Relaxed structures: Pm-3m BaSnO3(100) on F-43m Li2AgSb(100)

5 cells of BaSnO3(100) on 4 of Li2AgSb(100), with [02-1] along [01-1]; the film is strained by +1.0% and +1.0% in the plane and −0.4% along its normal. The learned potential PET-MAD placed the film on the substrate, for up to three pairs of terminations. DFT then relaxed up to 6 Å on each side of the interface, with the rest of the substrate held and the rest of the film rigid, and the same atoms of each slab alone.

The interface (28 Ag, 25 Ba, 56 Li, 75 O, 28 Sb and 25 Sn atoms), relaxed in r2SCAN+rVV10:
237
Lattice="0 9.3098 0 -9.3098 0 0 0 0 56" pbc="T T F"
Li -2.327 2.336 6.698
Li -6.982 6.991 6.698
Ag -4.658 0.013 7.237
Ag -0.003 4.668 7.237
Sb -9.264 2.131 7.997
Sb -4.701 2.546 8.001
Sb -4.609 6.786 7.997
Sb -0.046 7.2 8.001
Li -7.197 0.167 8.24
Li -6.772 4.491 8.233
Li -2.543 4.822 8.24
Li -2.117 9.146 8.233
Ag -2.326 2.329 9.656
Ag -6.981 6.984 9.656
Li -4.652 0.007 9.806
Li -9.307 4.662 9.806
Li -0.001 0.008 9.912
Ag -6.984 2.331 9.859
Li -4.656 4.663 9.912
Ag -2.329 6.985 9.859
Sb -2.335 0.025 11.43
Li -4.611 2.313 11.403
Li -0.036 2.348 11.403
Sb -2.322 4.635 11.429
Sb -6.99 4.68 11.43
Li -9.266 6.968 11.403
Li -4.691 7.003 11.403
Sb -6.977 9.29 11.429
Ag -4.655 0 13.043
Ag 0 0 13.043
Li -6.982 2.327 13.043
Li -2.327 2.327 13.043
Ag -4.655 4.655 13.043
Ag 0 4.655 13.043
Li -6.982 6.982 13.043
Li -2.327 6.982 13.043
Li -6.982 0 14.689
Li -2.327 0 14.689
Sb -4.655 2.327 14.689
Sb 0 2.327 14.689
Li -6.982 4.655 14.689
Li -2.327 4.655 14.689
Sb -4.655 6.982 14.689
Sb 0 6.982 14.689
Li -4.655 0 16.334
Li 0 0 16.334
Ag -6.982 2.327 16.334
Ag -2.327 2.327 16.334
Li -4.655 4.655 16.334
Li 0 4.655 16.334
Ag -6.982 6.982 16.334
Ag -2.327 6.982 16.334
Sb -6.982 0 17.98
Sb -2.327 0 17.98
Li -4.655 2.327 17.98
Li 0 2.327 17.98
Sb -6.982 4.655 17.98
Sb -2.327 4.655 17.98
Li -4.655 6.982 17.98
Li 0 6.982 17.98
Ag -4.655 0 19.626
Ag 0 0 19.626
Li -6.982 2.327 19.626
Li -2.327 2.327 19.626
Ag -4.655 4.655 19.626
Ag 0 4.655 19.626
Li -6.982 6.982 19.626
Li -2.327 6.982 19.626
Li -6.982 0 21.272
Li -2.327 0 21.272
Sb -4.655 2.327 21.272
Sb 0 2.327 21.272
Li -6.982 4.655 21.272
Li -2.327 4.655 21.272
Sb -4.655 6.982 21.272
Sb 0 6.982 21.272
Li -4.655 0 22.917
Li 0 0 22.917
Ag -6.982 2.327 22.917
Ag -2.327 2.327 22.917
Li -4.655 4.655 22.917
Li 0 4.655 22.917
Ag -6.982 6.982 22.917
Ag -2.327 6.982 22.917
Sb -6.979 0.007 24.523
Sb -2.327 0.003 24.52
Li -4.626 2.102 24.624
Li -9.256 2.607 24.642
Sb -2.336 4.659 24.583
Li -0.038 7.208 24.61
Sb -6.979 4.658 24.654
Li -4.7 6.681 24.663
Ag -9.211 0.429 26.187
Ag -4.74 8.878 26.189
Li -2.23 2.349 26.299
Ag -0.107 5.065 26.345
Li -2.42 6.993 26.309
Li -6.866 2.259 26.397
Ag -4.548 4.234 26.392
Li -7.1 7.097 26.369
Ag -2.304 0.021 27.783
Sb -4.503 1.766 27.881
Sb -9.258 2.727 27.881
Ag -7.003 4.693 27.929
Sb -4.718 6.596 27.882
Sb -0.135 7.54 27.882
Li -2.314 4.69 28.24
Li -6.988 0.024 28.259
Li -7.827 1.808 30.03
Li -4.148 3.779 29.988
Li -0.507 5.596 30
Li -6.121 7.573 30.033
O -6.981 0.033 30.205
O -2.321 4.688 30.168
Sn -5.066 1.007 30.72
Sn -1.336 2.811 30.726
Sn -3.308 6.566 30.725
Sn -8.886 8.37 30.723
Sn -6.977 4.691 30.823
O -0.259 1.034 30.92
O -6.283 2.73 30.856
O -8.953 4.046 30.928
O -5 5.332 30.933
O -7.663 6.653 30.872
O -4.387 8.341 30.916
O -3.29 2.111 30.976
O -1.352 7.27 30.979
Ba -2.321 0.035 32.804
O -5.22 0.937 32.825
O -1.399 2.939 32.841
O -3.243 6.444 32.841
O -8.734 8.446 32.828
O -6.977 4.687 32.911
Ba -7.914 1.926 32.991
Ba -4.203 3.749 33
Ba -0.438 5.633 33.002
Ba -6.038 7.455 32.994
Sn -5.112 0.957 34.907
O -0.473 0.968 34.886
O -3.248 1.874 34.89
O -6.024 2.83 34.944
Sn -1.397 2.828 34.909
Sn -6.976 4.691 34.941
O -7.927 6.552 34.944
Sn -3.245 6.555 34.909
O -1.394 7.508 34.89
Sn -8.84 8.426 34.907
O -4.169 8.415 34.887
O -6.976 0.037 34.95
O -8.83 3.738 34.955
O -2.321 4.691 34.96
O -5.122 5.645 34.954
Ba -2.321 0.036 36.97
O -5.114 0.967 36.97
Ba -7.907 1.898 36.97
O -1.39 2.829 36.97
Ba -4.183 3.76 36.97
O -6.976 4.691 36.97
Ba -0.459 5.622 36.97
O -3.252 6.553 36.97
Ba -6.045 7.484 36.97
O -8.838 8.415 36.97
O -6.976 0.036 39.025
Sn -5.114 0.967 39.025
O -0.459 0.967 39.025
O -3.252 1.898 39.025
O -6.045 2.829 39.025
Sn -1.39 2.829 39.025
O -8.838 3.76 39.025
Sn -6.976 4.691 39.025
O -2.321 4.691 39.025
O -5.114 5.622 39.025
O -7.907 6.553 39.025
Sn -3.252 6.553 39.025
O -1.39 7.484 39.025
Sn -8.838 8.415 39.025
O -4.183 8.415 39.025
Ba -2.321 0.036 41.079
O -5.114 0.967 41.079
Ba -7.907 1.898 41.079
O -1.39 2.829 41.079
Ba -4.183 3.76 41.079
O -6.976 4.691 41.079
Ba -0.459 5.622 41.079
O -3.252 6.553 41.079
Ba -6.045 7.484 41.079
O -8.838 8.415 41.079
O -6.976 0.036 43.134
Sn -5.114 0.967 43.134
O -0.459 0.967 43.134
O -3.252 1.898 43.134
O -6.045 2.829 43.134
Sn -1.39 2.829 43.134
O -8.838 3.76 43.134
Sn -6.976 4.691 43.134
O -2.321 4.691 43.134
O -5.114 5.622 43.134
O -7.907 6.553 43.134
Sn -3.252 6.553 43.134
O -1.39 7.484 43.134
Sn -8.838 8.415 43.134
O -4.183 8.415 43.134
Ba -2.322 0.032 45.154
O -5.116 0.966 45.187
Ba -7.908 1.894 45.154
O -1.392 2.828 45.187
Ba -4.184 3.756 45.154
O -6.978 4.69 45.187
Ba -0.46 5.618 45.154
O -3.254 6.552 45.187
Ba -6.046 7.48 45.154
O -8.84 8.414 45.187
O -6.976 0.035 47.223
Sn -5.115 0.964 47.246
O -0.459 0.965 47.223
O -3.252 1.897 47.223
O -6.045 2.827 47.223
Sn -1.391 2.826 47.246
O -8.838 3.759 47.223
Sn -6.977 4.688 47.246
O -2.321 4.689 47.223
O -5.114 5.62 47.223
O -7.907 6.551 47.223
Sn -3.253 6.55 47.246
O -1.39 7.482 47.223
Sn -8.839 8.412 47.246
O -4.183 8.413 47.223
Ba -2.318 0.034 49.134
Ba -7.904 1.896 49.134
Ba -4.18 3.758 49.134
Ba -0.456 5.62 49.134
Ba -6.042 7.482 49.134
O -5.117 0.963 49.276
O -1.393 2.825 49.276
O -6.979 4.686 49.276
O -3.255 6.548 49.276
O -8.841 8.41 49.276

The strained slab of Pm-3m BaSnO3(100) alone (25 Ba, 75 O and 25 Sn atoms), relaxed in r2SCAN+rVV10:
125
Lattice="0 9.3098 0 -9.3098 0 0 0 0 32" pbc="T T F"
O -6.974 0.053 6.8
Sn -5.112 0.984 6.804
O -0.458 0.984 6.8
O -3.25 1.915 6.8
O -6.043 2.846 6.8
Sn -1.388 2.846 6.804
O -8.836 3.777 6.8
Sn -6.974 4.708 6.804
O -2.319 4.708 6.8
O -5.112 5.639 6.8
O -7.905 6.57 6.8
Sn -3.25 6.57 6.804
O -1.388 7.501 6.8
Sn -8.836 8.432 6.804
O -4.181 8.432 6.8
Ba -2.319 0.053 8.769
O -5.113 0.984 8.814
Ba -7.905 1.915 8.769
O -1.389 2.846 8.814
Ba -4.181 3.777 8.769
O -6.975 4.708 8.814
Ba -0.457 5.639 8.769
O -3.251 6.57 8.814
Ba -6.043 7.501 8.769
O -8.837 8.432 8.814
O -6.974 0.054 10.858
Sn -5.112 0.985 10.866
O -0.457 0.985 10.858
O -3.25 1.916 10.858
O -6.043 2.847 10.858
Sn -1.388 2.847 10.866
O -8.836 3.778 10.858
Sn -6.974 4.709 10.866
O -2.319 4.709 10.858
O -5.112 5.64 10.858
O -7.905 6.571 10.858
Sn -3.25 6.571 10.866
O -1.388 7.502 10.858
Sn -8.836 8.433 10.866
O -4.181 8.433 10.858
Ba -2.319 0.055 12.908
O -5.112 0.986 12.908
Ba -7.905 1.917 12.908
O -1.388 2.848 12.908
Ba -4.181 3.779 12.908
O -6.974 4.71 12.908
Ba -0.457 5.641 12.908
O -3.25 6.572 12.908
Ba -6.043 7.503 12.908
O -8.836 8.434 12.908
O -6.974 0.055 14.963
Sn -5.112 0.986 14.963
O -0.457 0.986 14.963
O -3.25 1.917 14.963
O -6.043 2.848 14.963
Sn -1.388 2.848 14.963
O -8.836 3.779 14.963
Sn -6.974 4.71 14.963
O -2.319 4.71 14.963
O -5.112 5.641 14.963
O -7.905 6.572 14.963
Sn -3.25 6.572 14.963
O -1.388 7.503 14.963
Sn -8.836 8.434 14.963
O -4.181 8.434 14.963
Ba -2.319 0.055 17.017
O -5.112 0.986 17.017
Ba -7.905 1.917 17.017
O -1.388 2.848 17.017
Ba -4.181 3.779 17.017
O -6.974 4.71 17.017
Ba -0.457 5.641 17.017
O -3.25 6.572 17.017
Ba -6.043 7.503 17.017
O -8.836 8.434 17.017
O -6.974 0.055 19.072
Sn -5.112 0.986 19.072
O -0.457 0.986 19.072
O -3.25 1.917 19.072
O -6.043 2.848 19.072
Sn -1.388 2.848 19.072
O -8.836 3.779 19.072
Sn -6.974 4.71 19.072
O -2.319 4.71 19.072
O -5.112 5.641 19.072
O -7.905 6.572 19.072
Sn -3.25 6.572 19.072
O -1.388 7.503 19.072
Sn -8.836 8.434 19.072
O -4.181 8.434 19.072
Ba -2.32 0.051 21.092
O -5.114 0.985 21.125
Ba -7.906 1.913 21.092
O -1.39 2.847 21.125
Ba -4.182 3.775 21.092
O -6.976 4.709 21.125
Ba -0.458 5.636 21.092
O -3.252 6.571 21.125
Ba -6.044 7.498 21.092
O -8.838 8.432 21.125
O -6.974 0.053 23.161
Sn -5.113 0.983 23.184
O -0.458 0.983 23.161
O -3.251 1.915 23.161
O -6.043 2.845 23.161
Sn -1.389 2.845 23.184
O -8.836 3.777 23.161
Sn -6.975 4.707 23.184
O -2.32 4.707 23.161
O -5.112 5.639 23.161
O -7.905 6.569 23.161
Sn -3.251 6.569 23.184
O -1.389 7.501 23.161
Sn -8.837 8.431 23.184
O -4.181 8.431 23.161
Ba -2.317 0.052 25.072
Ba -7.902 1.914 25.072
Ba -4.178 3.776 25.072
Ba -0.455 5.638 25.072
Ba -6.04 7.5 25.072
O -5.116 0.981 25.214
O -1.392 2.843 25.214
O -6.978 4.705 25.214
O -3.254 6.567 25.214
O -8.839 8.429 25.214

The interface (28 Ag, 25 Ba, 56 Li, 75 O, 28 Sb and 25 Sn atoms), relaxed in r2SCAN+rVV10:
237
Lattice="0 9.3098 0 -9.3098 0 0 0 0 56" pbc="T T F"
Li -2.327 2.336 6.521
Li -6.982 6.991 6.521
Ag -4.658 0.013 7.06
Ag -0.003 4.668 7.06
Sb -9.264 2.131 7.819
Sb -4.701 2.546 7.824
Sb -4.609 6.786 7.819
Sb -0.046 7.2 7.824
Li -7.197 0.167 8.063
Li -6.772 4.491 8.056
Li -2.543 4.822 8.063
Li -2.117 9.146 8.056
Ag -2.326 2.329 9.479
Ag -6.981 6.984 9.479
Li -4.652 0.007 9.629
Li -9.307 4.662 9.629
Li -0.001 0.008 9.734
Ag -6.984 2.331 9.682
Li -4.656 4.663 9.734
Ag -2.329 6.985 9.682
Li -4.611 2.313 11.226
Li -0.036 2.348 11.226
Li -9.266 6.968 11.226
Li -4.691 7.003 11.226
Sb -2.335 0.025 11.253
Sb -2.322 4.635 11.251
Sb -6.99 4.68 11.253
Sb -6.977 9.29 11.251
Ag -4.655 0 12.866
Ag 0 0 12.866
Li -6.982 2.327 12.866
Li -2.327 2.327 12.866
Ag -4.655 4.655 12.866
Ag 0 4.655 12.866
Li -6.982 6.982 12.866
Li -2.327 6.982 12.866
Li -6.982 0 14.511
Li -2.327 0 14.511
Sb -4.655 2.327 14.511
Sb 0 2.327 14.511
Li -6.982 4.655 14.511
Li -2.327 4.655 14.511
Sb -4.655 6.982 14.511
Sb 0 6.982 14.511
Li -4.655 0 16.157
Li 0 0 16.157
Ag -6.982 2.327 16.157
Ag -2.327 2.327 16.157
Li -4.655 4.655 16.157
Li 0 4.655 16.157
Ag -6.982 6.982 16.157
Ag -2.327 6.982 16.157
Sb -6.982 0 17.803
Sb -2.327 0 17.803
Li -4.655 2.327 17.803
Li 0 2.327 17.803
Sb -6.982 4.655 17.803
Sb -2.327 4.655 17.803
Li -4.655 6.982 17.803
Li 0 6.982 17.803
Ag -4.655 0 19.449
Ag 0 0 19.449
Li -6.982 2.327 19.449
Li -2.327 2.327 19.449
Ag -4.655 4.655 19.449
Ag 0 4.655 19.449
Li -6.982 6.982 19.449
Li -2.327 6.982 19.449
Li -6.982 0 21.094
Li -2.327 0 21.094
Sb -4.655 2.327 21.094
Sb 0 2.327 21.094
Li -6.982 4.655 21.094
Li -2.327 4.655 21.094
Sb -4.655 6.982 21.094
Sb 0 6.982 21.094
Li -4.655 0 22.74
Li 0 0 22.74
Ag -6.982 2.327 22.74
Ag -2.327 2.327 22.74
Li -4.655 4.655 22.74
Li 0 4.655 22.74
Ag -6.982 6.982 22.74
Ag -2.327 6.982 22.74
Sb -2.328 4.617 24.38
Sb -6.975 4.706 24.405
Li -9.16 6.748 24.435
Li -4.505 7.181 24.446
Sb -6.986 9.304 24.352
Sb -2.376 9.3 24.388
Li -4.682 2.543 24.519
Li -0.464 2.096 24.675
Li -7.288 2.339 25.87
Ag -9.234 8.94 25.98
Ag -4.808 0.318 26.076
Ag -0.144 4.363 26.118
Ag -4.537 4.989 26.073
Li -2.083 6.819 26.106
Li -6.719 7.165 26.106
Li -2.706 2.858 26.711
Li -7.001 4.771 27.195
Ag -2.346 0.104 27.372
Li -7.091 0.289 27.542
Sb -0.283 1.936 27.751
Sb -5.292 2.726 27.759
Sb -9.072 6.648 27.786
Sb -4.17 7.302 27.81
Ag -6.603 7.003 28.863
Li -2.221 5.296 29.171
Li -4.06 1.019 29.305
Li -7.73 3.034 29.317
Li -0.483 8.781 29.31
O -2.297 5.016 31.015
O -4.126 1.158 31.092
O -7.852 3.18 31.091
O -6.092 6.842 31.141
O -0.451 8.752 31.103
Ba -1.357 2.208 31.21
Ba -5.095 4.106 31.163
Ba -6.944 0.315 31.264
Ba -8.809 5.939 31.274
Ba -3.281 7.769 31.253
O -8.806 1.277 33.118
Sn -4.159 1.267 33.127
O -6.02 2.191 33.101
Sn -7.879 3.135 33.131
O -3.25 3.141 33.075
O -0.454 4.051 33.121
Sn -2.308 4.992 33.1
O -4.164 5.924 33.122
O -1.381 6.853 33.134
Sn -0.453 8.728 33.14
O -2.298 0.351 33.177
O -6.959 4.984 33.192
Sn -6.043 6.848 33.163
O -7.905 7.802 33.17
O -5.11 8.715 33.163
Ba -6.963 0.343 35.233
O -4.172 1.294 35.178
Ba -1.377 2.206 35.223
O -7.897 3.114 35.181
Ba -5.093 4.058 35.219
O -2.311 4.982 35.169
Ba -8.835 5.921 35.232
O -6.022 6.854 35.193
Ba -3.235 7.784 35.228
O -0.447 8.72 35.186
O -2.309 0.338 37.235
O -8.825 1.269 37.235
Sn -4.171 1.269 37.235
O -6.033 2.2 37.235
Sn -7.895 3.131 37.235
O -3.24 3.131 37.235
O -0.447 4.062 37.235
O -6.964 4.993 37.235
Sn -2.309 4.993 37.235
O -4.171 5.924 37.235
Sn -6.033 6.855 37.235
O -1.378 6.855 37.235
O -7.895 7.786 37.235
O -5.102 8.717 37.235
Sn -0.447 8.717 37.235
Ba -6.964 0.338 39.29
O -4.171 1.269 39.29
Ba -1.378 2.2 39.29
O -7.895 3.131 39.29
Ba -5.102 4.062 39.29
O -2.309 4.993 39.29
Ba -8.825 5.924 39.29
O -6.033 6.855 39.29
Ba -3.24 7.786 39.29
O -0.447 8.717 39.29
O -2.309 0.338 41.344
O -8.825 1.269 41.344
Sn -4.171 1.269 41.344
O -6.033 2.2 41.344
Sn -7.895 3.131 41.344
O -3.24 3.131 41.344
O -0.447 4.062 41.344
O -6.964 4.993 41.344
Sn -2.309 4.993 41.344
O -4.171 5.924 41.344
Sn -6.033 6.855 41.344
O -1.378 6.855 41.344
O -7.895 7.786 41.344
O -5.102 8.717 41.344
Sn -0.447 8.717 41.344
Ba -6.964 0.338 43.399
O -4.171 1.269 43.399
Ba -1.378 2.2 43.399
O -7.895 3.131 43.399
Ba -5.102 4.062 43.399
O -2.309 4.993 43.399
Ba -8.825 5.924 43.399
O -6.033 6.855 43.399
Ba -3.24 7.786 43.399
O -0.447 8.717 43.399
O -2.309 0.337 45.447
O -8.825 1.269 45.446
Sn -4.171 1.268 45.443
O -6.033 2.199 45.447
Sn -7.895 3.13 45.443
O -3.239 3.131 45.446
O -0.447 4.061 45.447
O -6.963 4.992 45.446
Sn -2.309 4.992 45.443
O -4.171 5.923 45.447
Sn -6.033 6.854 45.443
O -1.377 6.854 45.446
O -7.895 7.785 45.447
O -5.101 8.716 45.446
Sn -0.447 8.716 45.443
Ba -6.964 0.334 47.547
O -4.169 1.266 47.493
Ba -1.378 2.196 47.547
O -7.893 3.128 47.493
Ba -5.102 4.058 47.547
O -2.307 4.99 47.493
Ba -8.826 5.92 47.547
O -6.031 6.852 47.493
Ba -3.24 7.782 47.547
O -0.445 8.714 47.493
O -2.309 0.332 49.513
O -8.826 1.265 49.516
Sn -4.17 1.265 49.508
O -6.033 2.194 49.513
Sn -7.894 3.127 49.508
O -3.24 3.127 49.516
O -0.447 4.056 49.513
O -6.964 4.989 49.516
Sn -2.308 4.989 49.508
O -4.171 5.918 49.513
Sn -6.032 6.851 49.508
O -1.378 6.851 49.516
O -7.895 7.78 49.513
O -5.102 8.713 49.516
Sn -0.446 8.713 49.508

The strained slab of Pm-3m BaSnO3(100) alone (25 Ba, 75 O and 25 Sn atoms), relaxed in r2SCAN+rVV10:
125
Lattice="0 9.3098 0 -9.3098 0 0 0 0 32" pbc="T T F"
O -4.195 1.261 6.791
O -7.919 3.123 6.791
O -2.333 4.985 6.791
O -6.057 6.847 6.791
O -0.471 8.709 6.791
Ba -6.989 0.332 6.939
Ba -1.404 2.194 6.939
Ba -5.128 4.056 6.939
Ba -8.851 5.918 6.939
Ba -3.266 7.78 6.939
O -2.334 0.331 8.848
O -8.851 1.262 8.848
Sn -4.196 1.262 8.816
O -6.058 2.192 8.848
Sn -7.92 3.124 8.816
O -3.265 3.124 8.848
O -0.472 4.054 8.848
O -6.989 4.986 8.848
Sn -2.334 4.986 8.816
O -4.196 5.916 8.848
Sn -6.058 6.848 8.816
O -1.403 6.847 8.848
O -7.92 7.778 8.848
O -5.127 8.71 8.848
Sn -0.472 8.71 8.816
Ba -6.989 0.331 10.907
O -4.196 1.262 10.883
Ba -1.403 2.193 10.907
O -7.92 3.124 10.883
Ba -5.127 4.055 10.907
O -2.334 4.986 10.883
Ba -8.851 5.917 10.907
O -6.058 6.847 10.883
Ba -3.265 7.779 10.907
O -0.472 8.71 10.883
O -2.333 0.331 12.93
O -8.85 1.262 12.93
Sn -4.196 1.262 12.93
O -6.057 2.193 12.93
Sn -7.919 3.124 12.93
O -3.264 3.124 12.93
O -0.472 4.055 12.93
O -6.988 4.986 12.93
Sn -2.333 4.986 12.93
O -4.196 5.917 12.93
Sn -6.057 6.848 12.93
O -1.403 6.848 12.93
O -7.919 7.779 12.93
O -5.126 8.71 12.93
Sn -0.472 8.71 12.93
Ba -6.988 0.331 14.985
O -4.196 1.262 14.985
Ba -1.403 2.193 14.985
O -7.919 3.124 14.985
Ba -5.126 4.055 14.985
O -2.333 4.986 14.985
Ba -8.85 5.917 14.985
O -6.057 6.848 14.985
Ba -3.264 7.779 14.985
O -0.472 8.71 14.985
O -2.333 0.331 17.039
O -8.85 1.262 17.039
Sn -4.196 1.262 17.039
O -6.057 2.193 17.039
Sn -7.919 3.124 17.039
O -3.264 3.124 17.039
O -0.472 4.055 17.039
O -6.988 4.986 17.039
Sn -2.333 4.986 17.039
O -4.196 5.917 17.039
Sn -6.057 6.848 17.039
O -1.403 6.848 17.039
O -7.919 7.779 17.039
O -5.126 8.71 17.039
Sn -0.472 8.71 17.039
Ba -6.988 0.331 19.094
O -4.196 1.262 19.094
Ba -1.403 2.193 19.094
O -7.919 3.124 19.094
Ba -5.126 4.055 19.094
O -2.333 4.986 19.094
Ba -8.85 5.917 19.094
O -6.057 6.848 19.094
Ba -3.264 7.779 19.094
O -0.472 8.71 19.094
O -2.334 0.33 21.142
O -8.85 1.262 21.141
Sn -4.196 1.261 21.138
O -6.058 2.192 21.142
Sn -7.92 3.123 21.138
O -3.264 3.123 21.141
O -0.472 4.054 21.142
O -6.988 4.985 21.141
Sn -2.334 4.985 21.138
O -4.196 5.916 21.142
Sn -6.058 6.847 21.138
O -1.402 6.847 21.141
O -7.92 7.777 21.142
O -5.126 8.709 21.141
Sn -0.472 8.709 21.138
Ba -6.988 0.327 23.242
O -4.194 1.259 23.188
Ba -1.403 2.189 23.242
O -7.918 3.121 23.188
Ba -5.127 4.051 23.242
O -2.332 4.983 23.188
Ba -8.85 5.913 23.242
O -6.056 6.845 23.188
Ba -3.264 7.774 23.242
O -0.47 8.707 23.188
O -2.334 0.325 25.208
O -8.85 1.258 25.211
Sn -4.195 1.258 25.203
O -6.058 2.187 25.208
Sn -7.919 3.12 25.203
O -3.265 3.12 25.211
O -0.472 4.049 25.208
O -6.988 4.982 25.211
Sn -2.333 4.982 25.203
O -4.196 5.911 25.208
Sn -6.057 6.844 25.203
O -1.403 6.844 25.211
O -7.92 7.773 25.208
O -5.127 8.706 25.211
Sn -0.471 8.706 25.203
